Relaxed structures from a DFT study of B in place of Al at the 180° domain wall on (21-30) in wurtzite AlN

They can include metastable forms and reference structures, such as a clean host or a free molecule. Learned potentials proposed many of the starting structures, and made any amorphous part.

The defect with the wall at one place (Al161BN162), relaxed in r2SCAN+rVV10:
324
Lattice="14.9181 0 0 0 8.2116 0 -0.0002 2.931 27.5021" pbc="T T T"
N 2.641 0.239 0.376
N 7.615 0.24 0.376
N 12.588 0.24 0.375
Al 4.556 0.252 0.382
Al 9.53 0.253 0.382
Al 14.504 0.252 0.382
N 0.154 1.986 0.718
Al 2.07 1.972 0.72
N 5.127 1.985 0.717
Al 7.043 1.971 0.719
N 10.101 1.986 0.716
Al 12.017 1.972 0.719
N 2.636 5.525 1.401
Al 4.557 5.529 1.409
N 7.611 5.525 1.399
Al 9.532 5.529 1.408
N 12.584 5.526 1.399
Al 14.505 5.529 1.41
N 0.168 7.28 1.718
Al 2.055 7.273 1.708
N 5.14 7.279 1.716
Al 7.028 7.272 1.706
N 10.114 7.28 1.715
Al 12.002 7.273 1.706
N 2.65 2.588 2.395
Al 4.542 2.587 2.39
N 7.624 2.588 2.393
Al 9.516 2.588 2.388
N 12.597 2.589 2.393
Al 14.489 2.588 2.392
N 0.165 4.343 2.741
Al 2.057 4.346 2.732
N 5.137 4.342 2.736
Al 7.03 4.346 2.728
N 10.112 4.342 2.734
Al 12.005 4.346 2.728
N 2.646 7.864 3.409
Al 4.543 7.867 3.413
N 7.619 7.864 3.407
Al 9.517 7.868 3.412
N 12.593 7.865 3.407
Al 14.49 7.868 3.416
N 5.133 1.415 3.75
Al 7.031 1.412 3.749
N 10.107 1.415 3.748
Al 12.005 1.413 3.75
N 0.161 1.416 3.755
Al 2.059 1.412 3.753
N 2.645 4.927 4.433
Al 4.543 4.929 4.432
N 7.619 4.928 4.427
Al 9.517 4.929 4.43
N 12.594 4.929 4.428
Al 14.491 4.929 4.44
N 0.161 6.692 4.771
Al 2.06 6.69 4.767
N 5.132 6.69 4.765
Al 7.032 6.69 4.763
N 10.106 6.691 4.763
Al 12.006 6.691 4.763
N 2.646 1.997 5.448
Al 4.544 1.997 5.446
N 7.619 1.998 5.443
Al 9.518 1.998 5.443
N 12.593 1.999 5.444
Al 14.491 1.999 5.453
N 0.16 3.759 5.803
Al 2.058 3.757 5.793
N 5.131 3.757 5.788
Al 7.03 3.757 5.784
N 10.107 3.758 5.784
Al 12.007 3.759 5.785
N 2.646 7.274 6.464
Al 4.544 7.274 6.462
N 7.619 7.274 6.459
Al 9.518 7.275 6.459
N 12.593 7.277 6.459
Al 14.491 7.277 6.468
N 0.16 0.827 6.812
Al 2.058 0.823 6.804
N 5.132 0.823 6.8
Al 7.031 0.823 6.798
N 10.106 0.824 6.797
Al 12.004 0.825 6.798
N 2.642 4.34 7.492
Al 4.542 4.341 7.484
N 7.618 4.342 7.478
Al 9.518 4.343 7.479
N 12.595 4.345 7.48
Al 14.493 4.344 7.506
N 0.16 6.111 7.832
Al 2.058 6.104 7.824
N 5.13 6.102 7.819
Al 7.03 6.102 7.816
N 10.107 6.104 7.815
Al 12.006 6.106 7.816
N 2.645 1.406 8.499
Al 4.543 1.407 8.496
N 7.619 1.408 8.492
Al 9.519 1.409 8.492
N 12.593 1.412 8.491
Al 14.488 1.413 8.511
N 5.129 3.167 8.838
Al 7.031 3.168 8.834
N 10.11 3.168 8.831
Al 12.008 3.171 8.831
N 0.156 3.166 8.878
Al 2.053 3.163 8.85
N 2.643 6.689 9.521
Al 4.545 6.685 9.517
N 7.618 6.687 9.511
Al 9.519 6.69 9.511
N 12.595 6.696 9.509
Al 14.493 6.702 9.53
Al 7.03 8.448 9.847
N 10.11 8.451 9.846
Al 12.007 8.454 9.845
N 5.129 8.447 9.853
N 0.156 8.475 9.886
Al 2.052 8.453 9.857
Al 4.53 3.743 10.534
N 7.632 3.749 10.525
Al 9.533 3.753 10.527
N 12.595 3.76 10.518
N 2.623 3.732 10.552
Al 14.485 3.752 10.588
N 0.16 5.51 10.866
Al 2.051 5.501 10.863
N 5.127 5.503 10.869
Al 7.031 5.505 10.861
N 10.112 5.514 10.859
Al 12.006 5.516 10.854
Al 4.529 9.034 11.549
N 7.639 9.036 11.537
Al 9.533 9.034 11.547
N 12.601 9.042 11.537
N 2.628 9.043 11.553
Al 14.485 9.048 11.606
Al 2.009 2.581 11.944
N 5.148 2.568 11.874
Al 7.033 2.574 11.875
N 10.146 2.58 11.89
Al 12.047 2.591 11.883
N 0.087 2.635 12.085
N 12.607 6.106 12.544
Al 14.485 6.042 12.569
N 2.633 6.072 12.567
Al 4.527 6.093 12.569
N 7.644 6.097 12.552
Al 9.534 6.1 12.562
N 0.149 7.801 12.877
Al 2.067 7.826 12.863
N 5.12 7.842 12.862
Al 7.047 7.844 12.853
N 10.112 7.847 12.868
Al 12.03 7.852 12.854
Al 4.579 3.192 13.547
N 7.617 3.185 13.544
Al 9.522 3.197 13.541
N 12.776 3.226 13.501
B 14.421 3.205 13.536
N 2.691 3.173 13.553
N 0.077 4.705 13.851
Al 2.022 4.846 13.867
N 5.145 4.924 13.886
Al 7.048 4.917 13.878
N 10.148 4.906 13.877
Al 12.074 4.913 13.874
N 7.145 8.445 14.632
Al 0.257 8.516 14.602
N 2.171 8.457 14.628
Al 5.23 8.452 14.64
Al 10.219 8.473 14.636
N 12.138 8.489 14.621
N 14.648 2.112 14.809
Al 12.751 2.011 14.928
Al 2.758 1.966 14.971
N 4.676 1.973 14.978
Al 7.713 1.966 14.976
N 9.63 1.983 14.969
Al 0.204 5.498 15.615
N 2.125 5.518 15.62
N 12.143 5.542 15.647
Al 5.237 5.526 15.661
N 7.158 5.526 15.655
Al 10.224 5.528 15.652
Al 2.74 7.258 15.94
Al 12.71 7.295 15.945
N 14.594 7.295 15.922
N 4.633 7.266 15.965
Al 7.743 7.27 15.956
N 9.633 7.277 15.959
Al 0.275 2.62 16.567
N 2.163 2.592 16.632
Al 5.246 2.588 16.643
N 7.138 2.592 16.647
Al 10.229 2.589 16.629
N 12.124 2.599 16.609
N 4.639 4.343 16.978
Al 7.74 4.346 16.977
N 9.634 4.343 16.978
Al 2.743 4.352 16.957
Al 12.703 4.354 16.975
N 14.587 4.35 16.979
Al 0.273 7.868 17.631
N 2.166 7.862 17.643
N 12.117 7.874 17.647
Al 5.239 7.866 17.656
N 7.141 7.867 17.651
Al 10.22 7.87 17.657
N 14.604 9.639 17.936
Al 2.751 9.623 17.985
N 4.651 9.624 17.996
Al 7.731 9.624 17.997
N 9.632 9.629 17.99
Al 12.706 9.634 17.972
Al 0.271 4.937 18.664
N 2.166 4.933 18.662
Al 5.24 4.93 18.672
N 7.14 4.93 18.672
Al 10.216 4.933 18.675
N 12.112 4.936 18.67
Al 2.753 6.693 19.002
N 4.653 6.691 19.009
Al 7.726 6.692 19.008
N 9.626 6.694 19.007
Al 12.701 6.698 19.001
N 14.599 6.7 18.994
Al 0.267 10.214 19.656
N 2.164 10.21 19.678
Al 5.24 10.209 19.688
N 7.14 10.21 19.689
Al 10.218 10.213 19.684
N 12.118 10.215 19.673
Al 2.753 3.759 20.018
N 4.652 3.758 20.026
Al 7.727 3.759 20.027
N 9.626 3.759 20.026
Al 12.702 3.763 20.021
N 14.6 3.761 20.016
Al 0.269 7.281 20.693
N 2.166 7.278 20.698
Al 5.24 7.278 20.704
N 7.14 7.278 20.704
Al 10.214 7.279 20.703
N 12.113 7.28 20.698
Al 2.752 9.039 21.038
N 4.651 9.038 21.044
Al 7.728 9.038 21.044
N 9.628 9.04 21.042
Al 12.701 9.041 21.033
N 14.6 9.044 21.024
Al 0.269 4.344 21.713
N 2.166 4.344 21.714
Al 5.24 4.344 21.721
N 7.139 4.345 21.721
Al 10.214 4.345 21.721
N 12.113 4.346 21.716
Al 2.753 6.105 22.055
N 4.652 6.105 22.059
Al 7.727 6.105 22.06
N 9.626 6.106 22.058
Al 12.7 6.107 22.055
N 14.599 6.107 22.051
Al 0.266 9.625 22.729
N 2.165 9.623 22.734
Al 5.239 9.623 22.741
N 7.139 9.623 22.74
Al 10.214 9.624 22.739
N 12.114 9.625 22.733
Al 2.754 3.173 23.07
N 4.652 3.173 23.077
Al 7.728 3.173 23.074
N 9.626 3.174 23.076
Al 12.702 3.174 23.071
N 14.598 3.175 23.071
Al 0.268 6.691 23.748
N 2.166 6.687 23.751
Al 5.24 6.691 23.754
N 7.139 6.688 23.755
Al 10.214 6.691 23.753
N 12.113 6.688 23.751
Al 2.754 8.447 24.088
N 4.652 8.449 24.097
Al 7.729 8.447 24.092
Al 12.702 8.448 24.087
N 9.627 8.45 24.095
N 14.599 8.451 24.089
Al 0.269 3.757 24.772
N 2.161 3.76 24.766
Al 5.241 3.756 24.776
N 7.134 3.76 24.769
Al 10.215 3.757 24.776
N 12.108 3.761 24.767
Al 2.756 5.515 25.113
N 4.648 5.514 25.11
Al 7.729 5.515 25.115
N 9.621 5.514 25.109
Al 12.703 5.516 25.112
N 14.594 5.515 25.107
Al 0.271 9.042 25.794
N 2.158 9.034 25.786
Al 5.243 9.041 25.798
N 7.131 9.034 25.788
Al 10.218 9.042 25.797
N 12.106 9.035 25.785
Al 2.74 10.785 26.095
N 4.661 10.789 26.104
Al 7.714 10.785 26.096
N 9.635 10.789 26.104
Al 12.687 10.786 26.094
N 14.608 10.79 26.102
Al 0.256 6.131 26.783
N 2.172 6.117 26.786
Al 5.228 6.131 26.784
N 7.144 6.117 26.786
Al 10.203 6.131 26.784
N 12.119 6.117 26.785
Al 7.715 7.85 27.122
Al 2.741 7.85 27.122
N 4.656 7.863 27.128
N 9.631 7.863 27.127
Al 12.689 7.851 27.121
N 14.604 7.864 27.127

The defect with the wall at one place (Al161BN162), relaxed in r2SCAN+rVV10:
324
Lattice="14.9181 0 0 0 8.2116 0 -0.0002 2.931 27.5021" pbc="T T T"
N 2.641 0.24 0.375
N 7.614 0.24 0.375
N 12.588 0.24 0.376
Al 4.556 0.252 0.38
Al 9.53 0.252 0.381
Al 14.503 0.253 0.383
N 0.155 1.986 0.719
Al 2.071 1.972 0.72
N 5.127 1.985 0.717
Al 7.043 1.972 0.719
N 10.101 1.985 0.717
Al 12.017 1.972 0.72
N 2.637 5.525 1.4
Al 4.558 5.529 1.407
N 7.611 5.526 1.399
Al 9.532 5.529 1.408
N 12.585 5.526 1.401
Al 14.505 5.529 1.411
N 0.169 7.28 1.717
Al 2.056 7.273 1.707
N 5.14 7.28 1.714
Al 7.028 7.273 1.705
N 10.114 7.28 1.714
Al 12.002 7.273 1.707
N 2.652 2.589 2.394
Al 4.543 2.588 2.389
N 7.625 2.589 2.392
Al 9.517 2.588 2.389
N 12.598 2.589 2.394
Al 14.49 2.588 2.392
N 0.166 4.343 2.741
Al 2.059 4.346 2.73
N 5.139 4.342 2.735
Al 7.031 4.346 2.728
N 10.113 4.342 2.735
Al 12.006 4.347 2.73
N 2.648 7.865 3.408
Al 4.545 7.868 3.412
N 7.621 7.866 3.406
Al 9.519 7.868 3.411
N 12.594 7.866 3.408
Al 14.492 7.868 3.416
N 5.135 1.415 3.749
Al 7.034 1.413 3.749
N 10.108 1.416 3.748
N 0.163 1.417 3.755
Al 2.061 1.413 3.752
Al 12.007 1.413 3.751
N 2.648 4.929 4.431
Al 4.546 4.93 4.431
N 7.622 4.929 4.427
Al 9.52 4.93 4.43
N 12.596 4.93 4.43
Al 14.493 4.93 4.439
N 0.163 6.693 4.769
Al 2.063 6.692 4.765
N 5.135 6.691 4.763
Al 7.035 6.691 4.762
N 10.109 6.691 4.763
Al 12.009 6.692 4.764
N 2.649 1.999 5.446
Al 4.548 1.999 5.444
N 7.623 1.999 5.443
Al 9.522 1.999 5.443
N 12.596 1.999 5.445
Al 14.494 2 5.452
N 0.163 3.76 5.801
Al 2.062 3.759 5.79
N 5.135 3.759 5.786
Al 7.035 3.759 5.784
N 10.111 3.759 5.785
Al 12.01 3.76 5.787
N 2.65 7.277 6.461
Al 4.549 7.277 6.46
N 7.623 7.277 6.458
Al 9.522 7.277 6.458
N 12.596 7.278 6.459
Al 14.494 7.279 6.466
N 0.164 0.828 6.811
Al 2.062 0.826 6.803
N 5.137 0.826 6.8
Al 7.036 0.825 6.799
N 10.11 0.826 6.798
Al 12.008 0.826 6.801
N 2.647 4.343 7.487
Al 4.547 4.343 7.482
N 7.624 4.343 7.478
Al 9.523 4.344 7.48
N 12.599 4.345 7.483
Al 14.497 4.345 7.504
N 0.165 6.111 7.828
Al 2.062 6.106 7.819
N 5.136 6.104 7.815
Al 7.035 6.104 7.814
N 10.111 6.105 7.813
Al 12.01 6.106 7.817
N 2.651 1.41 8.497
Al 4.55 1.411 8.495
N 7.624 1.411 8.493
Al 9.524 1.411 8.493
N 12.597 1.412 8.495
Al 14.493 1.415 8.509
Al 2.059 3.167 8.844
N 5.136 3.171 8.837
Al 7.038 3.171 8.836
N 10.115 3.17 8.833
Al 12.013 3.171 8.838
N 0.162 3.168 8.876
N 2.651 6.693 9.513
Al 4.55 6.689 9.511
N 7.624 6.689 9.508
Al 9.524 6.691 9.508
N 12.6 6.694 9.509
Al 14.496 6.701 9.525
N 10.115 8.45 9.846
N 5.136 8.449 9.851
Al 7.038 8.45 9.85
N 0.163 8.472 9.88
Al 2.06 8.454 9.855
Al 12.013 8.452 9.851
N 2.635 3.745 10.543
Al 4.542 3.75 10.534
N 7.638 3.755 10.529
Al 9.542 3.753 10.532
N 12.602 3.759 10.531
Al 14.493 3.755 10.587
N 0.168 5.516 10.862
Al 2.058 5.513 10.858
N 5.135 5.513 10.865
Al 7.039 5.514 10.863
N 10.118 5.518 10.856
Al 12.012 5.518 10.858
Al 4.539 9.039 11.542
N 7.638 9.034 11.541
Al 9.541 9.038 11.542
N 12.604 9.03 11.544
N 2.631 9.041 11.55
Al 14.493 9.048 11.591
Al 2.023 2.587 11.913
N 5.148 2.577 11.877
Al 7.042 2.578 11.873
N 10.153 2.583 11.89
Al 12.066 2.585 11.897
N 0.099 2.632 12.065
N 12.611 6.102 12.548
Al 14.491 6.04 12.565
N 2.637 6.089 12.56
Al 4.537 6.095 12.563
N 7.645 6.106 12.555
Al 9.543 6.093 12.559
N 0.164 7.812 12.899
Al 2.047 7.845 12.896
N 5.135 7.855 12.892
Al 7.038 7.86 12.897
N 10.129 7.851 12.887
Al 12.015 7.853 12.894
N 2.691 3.165 13.56
Al 4.559 3.173 13.573
N 7.645 3.171 13.568
Al 9.531 3.175 13.572
N 12.814 3.171 13.567
B 14.459 3.172 13.571
N 0.084 4.71 13.844
Al 2.031 4.866 13.852
N 5.139 4.918 13.875
Al 7.051 4.919 13.871
N 10.159 4.901 13.868
Al 12.1 4.897 13.875
Al 14.499 8.523 14.525
N 2.61 8.48 14.56
Al 4.534 8.483 14.558
N 7.641 8.472 14.558
Al 9.561 8.484 14.554
N 12.595 8.473 14.555
N 0.085 2.135 14.742
Al 2.027 2.011 14.848
N 5.141 1.988 14.896
Al 7.05 1.982 14.893
N 10.161 2.005 14.88
Al 12.093 2.01 14.884
Al 0.208 5.492 15.612
N 2.123 5.51 15.612
Al 5.227 5.531 15.648
N 7.145 5.524 15.649
Al 10.233 5.527 15.641
N 12.145 5.525 15.649
N 14.619 7.271 15.947
Al 2.709 7.239 15.972
N 4.631 7.255 15.978
Al 7.732 7.251 15.985
N 9.647 7.257 15.98
Al 12.703 7.262 15.982
Al 0.205 2.621 16.611
N 2.126 2.584 16.633
Al 5.227 2.598 16.67
N 7.149 2.599 16.668
Al 10.223 2.596 16.664
N 12.14 2.602 16.671
Al 2.728 4.332 16.946
N 4.622 4.343 16.969
Al 7.741 4.342 16.969
N 9.631 4.346 16.973
Al 12.701 4.35 16.987
N 14.576 4.358 16.986
Al 0.267 7.861 17.635
Al 5.231 7.867 17.642
N 2.153 7.861 17.651
N 7.128 7.871 17.651
Al 10.222 7.865 17.651
N 12.112 7.869 17.657
Al 2.734 9.625 17.966
N 4.632 9.623 17.987
Al 7.73 9.626 17.988
N 9.625 9.622 17.988
Al 12.702 9.625 17.992
N 14.591 9.624 17.959
Al 0.267 4.938 18.671
N 2.162 4.93 18.656
Al 5.232 4.933 18.665
N 7.134 4.933 18.665
Al 10.21 4.937 18.675
N 12.104 4.938 18.679
Al 2.75 6.689 19.004
N 4.648 6.693 19.006
Al 7.719 6.693 19.008
N 9.62 6.696 19.009
Al 12.697 6.694 19.015
N 14.594 6.697 19.004
Al 0.264 10.21 19.668
N 2.16 10.207 19.674
Al 5.233 10.207 19.683
N 7.133 10.207 19.685
Al 10.211 10.21 19.689
N 12.11 10.21 19.688
Al 2.748 3.757 20.013
N 4.647 3.757 20.019
Al 7.719 3.758 20.021
N 9.619 3.758 20.023
Al 12.695 3.76 20.026
N 14.594 3.758 20.019
Al 0.265 7.279 20.699
N 2.163 7.276 20.699
Al 5.235 7.277 20.701
N 7.134 7.277 20.703
Al 10.208 7.279 20.705
N 12.107 7.28 20.706
Al 2.748 9.038 21.034
N 4.647 9.037 21.041
Al 7.721 9.038 21.042
N 9.621 9.039 21.044
Al 12.697 9.039 21.044
N 14.595 9.041 21.033
Al 0.264 4.343 21.715
N 2.163 4.342 21.712
Al 5.235 4.343 21.716
N 7.134 4.343 21.717
Al 10.208 4.344 21.72
N 12.107 4.344 21.721
Al 2.75 6.103 22.055
N 4.648 6.103 22.057
Al 7.722 6.103 22.058
N 9.621 6.104 22.059
Al 12.696 6.104 22.06
N 14.595 6.104 22.055
Al 0.263 9.623 22.734
N 2.163 9.622 22.733
Al 5.234 9.622 22.738
N 7.135 9.622 22.739
Al 10.209 9.623 22.741
N 12.109 9.623 22.74
Al 2.751 3.172 23.069
N 4.649 3.173 23.074
Al 7.723 3.172 23.072
N 9.621 3.173 23.076
Al 12.697 3.173 23.074
N 14.595 3.173 23.074
Al 0.265 6.69 23.751
N 2.163 6.686 23.751
Al 5.237 6.689 23.752
N 7.135 6.687 23.754
Al 10.21 6.69 23.754
N 12.109 6.687 23.755
Al 2.752 8.446 24.087
N 4.649 8.448 24.095
Al 7.725 8.446 24.091
N 9.623 8.449 24.096
Al 12.699 8.446 24.091
N 14.596 8.449 24.093
Al 0.267 3.756 24.774
N 2.159 3.76 24.766
Al 5.239 3.756 24.773
N 7.131 3.76 24.768
Al 10.212 3.756 24.775
N 12.105 3.76 24.77
Al 2.754 5.514 25.112
N 4.646 5.513 25.109
Al 7.727 5.514 25.114
N 9.619 5.513 25.11
Al 12.7 5.515 25.115
N 14.592 5.514 25.109
Al 0.27 9.041 25.795
N 2.157 9.034 25.786
Al 5.242 9.041 25.796
N 7.129 9.034 25.788
Al 10.215 9.041 25.797
N 12.103 9.034 25.789
Al 2.739 10.785 26.094
N 4.66 10.788 26.102
Al 7.712 10.785 26.095
N 9.633 10.788 26.103
Al 12.686 10.785 26.096
N 14.607 10.789 26.104
Al 0.255 6.131 26.784
N 2.171 6.116 26.785
Al 5.227 6.131 26.783
N 7.143 6.117 26.786
Al 10.201 6.131 26.784
N 12.117 6.118 26.787
Al 2.74 7.85 27.121
Al 7.714 7.85 27.121
N 4.656 7.862 27.127
N 9.629 7.862 27.127
Al 12.688 7.85 27.123
N 14.603 7.863 27.128

The defect with the wall at one place (Al161BN162), relaxed in r2SCAN+rVV10:
324
Lattice="14.9181 0 0 0 8.2116 0 -0.0002 2.931 27.5021" pbc="T T T"
N 2.641 0.24 0.375
N 7.614 0.24 0.375
N 12.588 0.24 0.376
Al 4.556 0.252 0.381
Al 9.529 0.253 0.381
Al 14.503 0.253 0.383
N 0.155 1.986 0.719
Al 2.07 1.972 0.72
N 5.127 1.985 0.717
Al 7.043 1.972 0.719
N 10.101 1.985 0.717
Al 12.017 1.972 0.72
N 2.637 5.526 1.4
Al 4.558 5.529 1.407
N 7.611 5.526 1.399
Al 9.532 5.529 1.407
N 12.584 5.526 1.401
Al 14.505 5.529 1.41
N 0.168 7.281 1.718
Al 2.055 7.273 1.707
N 5.14 7.28 1.714
Al 7.028 7.273 1.705
N 10.114 7.28 1.714
Al 12.002 7.273 1.707
N 2.651 2.589 2.394
Al 4.543 2.588 2.389
N 7.625 2.59 2.392
Al 9.516 2.588 2.389
N 12.598 2.59 2.394
Al 14.489 2.588 2.392
N 0.166 4.343 2.74
Al 2.058 4.347 2.73
N 5.138 4.343 2.735
Al 7.031 4.347 2.727
N 10.112 4.343 2.734
Al 12.005 4.347 2.729
N 2.647 7.866 3.408
Al 4.545 7.868 3.412
N 7.62 7.866 3.405
Al 9.518 7.869 3.411
N 12.594 7.866 3.407
Al 14.491 7.869 3.415
N 5.134 1.416 3.749
Al 7.033 1.413 3.749
N 10.108 1.416 3.748
N 0.162 1.417 3.755
Al 2.06 1.414 3.752
Al 12.007 1.414 3.751
N 2.647 4.93 4.43
Al 4.545 4.931 4.43
N 7.621 4.93 4.426
Al 9.519 4.931 4.429
N 12.595 4.93 4.429
Al 14.492 4.931 4.439
N 0.163 6.693 4.769
Al 2.062 6.692 4.765
N 5.135 6.692 4.763
Al 7.035 6.692 4.761
N 10.108 6.692 4.762
Al 12.008 6.692 4.763
N 2.648 2 5.446
Al 4.547 1.999 5.444
N 7.622 1.999 5.442
Al 9.521 2 5.443
N 12.595 2 5.445
Al 14.493 2.001 5.452
N 0.162 3.761 5.801
Al 2.061 3.76 5.789
N 5.134 3.759 5.785
Al 7.034 3.759 5.783
N 10.11 3.76 5.784
Al 12.009 3.76 5.787
N 2.649 7.277 6.461
Al 4.548 7.278 6.46
N 7.622 7.277 6.457
Al 9.521 7.278 6.458
N 12.595 7.279 6.459
Al 14.493 7.28 6.466
N 0.163 0.829 6.811
Al 2.061 0.826 6.803
N 5.136 0.826 6.799
Al 7.035 0.826 6.798
N 10.109 0.826 6.798
Al 12.007 0.826 6.8
N 2.646 4.344 7.487
Al 4.546 4.344 7.481
N 7.623 4.345 7.477
Al 9.522 4.345 7.478
N 12.598 4.346 7.482
Al 14.496 4.346 7.503
N 0.164 6.113 7.828
Al 2.061 6.107 7.82
N 5.135 6.105 7.816
Al 7.034 6.105 7.814
N 10.11 6.106 7.814
Al 12.009 6.107 7.816
N 2.65 1.411 8.496
Al 4.548 1.411 8.494
N 7.623 1.411 8.492
Al 9.523 1.412 8.493
N 12.596 1.413 8.494
Al 14.492 1.415 8.509
Al 2.058 3.168 8.843
N 5.135 3.172 8.835
Al 7.036 3.172 8.833
N 10.114 3.171 8.831
Al 12.012 3.172 8.836
N 0.161 3.169 8.875
N 2.649 6.694 9.515
Al 4.549 6.691 9.511
N 7.622 6.69 9.508
Al 9.522 6.692 9.508
N 12.599 6.696 9.508
Al 14.495 6.704 9.524
N 10.114 8.452 9.847
N 0.162 8.475 9.881
Al 2.058 8.457 9.855
N 5.135 8.451 9.852
Al 7.037 8.451 9.85
Al 12.012 8.454 9.851
N 2.633 3.746 10.541
Al 4.539 3.751 10.53
N 7.637 3.755 10.524
Al 9.54 3.754 10.529
N 12.601 3.76 10.527
Al 14.49 3.757 10.585
N 0.166 5.516 10.86
Al 2.058 5.514 10.862
N 5.134 5.511 10.864
Al 7.038 5.513 10.864
N 10.116 5.517 10.856
Al 12.01 5.518 10.857
Al 4.539 9.041 11.544
N 7.638 9.038 11.541
Al 9.542 9.039 11.545
N 12.602 9.033 11.546
N 2.63 9.048 11.551
Al 14.493 9.051 11.595
Al 2.023 2.595 11.915
N 5.148 2.582 11.873
Al 7.041 2.583 11.872
N 10.153 2.588 11.888
Al 12.066 2.589 11.895
N 0.097 2.639 12.067
N 12.602 6.096 12.547
Al 14.49 6.044 12.556
N 2.634 6.085 12.563
Al 4.54 6.096 12.557
N 7.636 6.099 12.554
Al 9.539 6.095 12.553
N 0.161 7.816 12.897
Al 2.052 7.845 12.886
N 5.132 7.858 12.892
Al 7.039 7.859 12.888
N 10.12 7.854 12.891
Al 12.013 7.852 12.889
N 2.69 3.173 13.56
Al 4.562 3.167 13.569
N 7.64 3.174 13.565
Al 9.53 3.167 13.569
N 12.81 3.174 13.564
B 14.461 3.157 13.568
N 0.101 4.723 13.863
Al 2.016 4.877 13.894
N 5.15 4.924 13.903
Al 7.038 4.928 13.909
N 10.16 4.907 13.896
Al 12.066 4.904 13.9
N 2.636 8.463 14.573
Al 4.531 8.46 14.587
N 7.647 8.453 14.581
Al 9.54 8.461 14.585
N 12.612 8.452 14.575
Al 14.487 8.493 14.55
N 0.084 2.123 14.733
Al 2.034 2.009 14.838
N 5.138 1.983 14.89
Al 7.051 1.984 14.884
N 10.156 1.996 14.873
Al 12.097 2.007 14.876
Al 14.501 5.51 15.533
N 2.611 5.521 15.553
Al 4.536 5.54 15.562
N 7.638 5.535 15.569
Al 9.558 5.54 15.564
N 12.593 5.535 15.571
N 0.148 7.277 15.869
Al 2.06 7.261 15.89
N 5.123 7.268 15.906
Al 7.048 7.262 15.903
N 10.117 7.275 15.909
Al 12.032 7.268 15.904
Al 0.21 2.623 16.601
N 2.124 2.573 16.626
Al 5.23 2.599 16.663
N 7.146 2.591 16.662
Al 10.229 2.597 16.655
N 12.141 2.596 16.663
Al 2.715 4.303 16.988
N 4.634 4.323 16.994
Al 7.731 4.318 17
N 9.646 4.325 16.998
Al 12.691 4.332 17.009
N 14.602 4.346 16.999
Al 0.243 7.868 17.666
N 2.164 7.863 17.668
Al 5.221 7.875 17.685
N 7.143 7.875 17.68
Al 10.206 7.873 17.687
N 12.125 7.874 17.684
Al 2.736 9.615 17.963
N 4.629 9.625 17.986
Al 7.735 9.62 17.984
N 9.625 9.626 17.987
Al 12.706 9.62 17.987
N 14.59 9.628 17.955
Al 0.268 4.935 18.667
N 2.157 4.93 18.667
Al 5.235 4.931 18.66
N 7.13 4.935 18.667
Al 10.216 4.934 18.671
N 12.105 4.94 18.68
Al 2.749 6.689 18.999
N 4.642 6.687 19.009
Al 7.724 6.693 19.005
N 9.617 6.688 19.012
Al 12.7 6.695 19.011
N 14.591 6.691 19.007
Al 0.265 10.214 19.667
N 2.161 10.208 19.671
Al 5.234 10.212 19.684
N 7.135 10.21 19.682
Al 10.213 10.214 19.688
N 12.111 10.212 19.685
Al 2.75 3.755 20.021
N 4.648 3.759 20.023
Al 7.721 3.758 20.025
N 9.621 3.76 20.027
Al 12.698 3.759 20.029
N 14.594 3.759 20.021
Al 0.267 7.278 20.702
N 2.163 7.274 20.699
Al 5.236 7.275 20.705
N 7.134 7.275 20.704
Al 10.21 7.277 20.708
N 12.108 7.278 20.708
Al 2.748 9.037 21.032
N 4.648 9.037 21.038
Al 7.721 9.037 21.039
N 9.622 9.038 21.041
Al 12.697 9.038 21.041
N 14.596 9.04 21.03
Al 0.265 4.342 21.717
N 2.163 4.342 21.716
Al 5.236 4.343 21.718
N 7.135 4.344 21.719
Al 10.209 4.344 21.722
N 12.108 4.345 21.722
Al 2.75 6.103 22.056
N 4.648 6.103 22.059
Al 7.722 6.104 22.059
N 9.621 6.104 22.061
Al 12.696 6.104 22.061
N 14.595 6.104 22.057
Al 0.264 9.623 22.732
N 2.163 9.621 22.732
Al 5.235 9.622 22.737
N 7.135 9.622 22.737
Al 10.209 9.623 22.739
N 12.109 9.623 22.738
Al 2.752 3.171 23.07
N 4.649 3.172 23.075
Al 7.724 3.171 23.073
N 9.622 3.172 23.077
Al 12.698 3.172 23.074
N 14.595 3.172 23.075
Al 0.265 6.689 23.752
N 2.163 6.686 23.753
Al 5.237 6.689 23.753
N 7.136 6.687 23.755
Al 10.211 6.69 23.755
N 12.109 6.687 23.756
Al 2.752 8.446 24.087
N 4.65 8.448 24.094
Al 7.725 8.446 24.09
N 9.623 8.449 24.096
Al 12.699 8.447 24.091
N 14.597 8.449 24.092
Al 0.267 3.755 24.774
N 2.159 3.759 24.767
Al 5.239 3.755 24.774
N 7.131 3.76 24.768
Al 10.212 3.756 24.776
N 12.105 3.76 24.77
Al 2.754 5.514 25.113
N 4.646 5.513 25.11
Al 7.727 5.514 25.114
N 9.619 5.513 25.111
Al 12.701 5.514 25.115
N 14.592 5.513 25.11
Al 0.27 9.041 25.795
N 2.157 9.034 25.786
Al 5.242 9.041 25.796
N 7.129 9.034 25.788
Al 10.216 9.041 25.797
N 12.104 9.034 25.788
Al 2.739 10.784 26.094
N 4.66 10.788 26.103
Al 7.712 10.785 26.095
N 9.633 10.788 26.104
Al 12.686 10.785 26.096
N 14.607 10.788 26.104
Al 0.255 6.13 26.784
N 2.171 6.116 26.786
Al 5.227 6.131 26.783
N 7.143 6.117 26.786
Al 10.201 6.131 26.784
N 12.117 6.118 26.787
Al 2.74 7.85 27.121
N 4.655 7.862 27.127
Al 7.714 7.85 27.121
N 9.629 7.862 27.127
Al 12.688 7.851 27.122
N 14.603 7.863 27.128
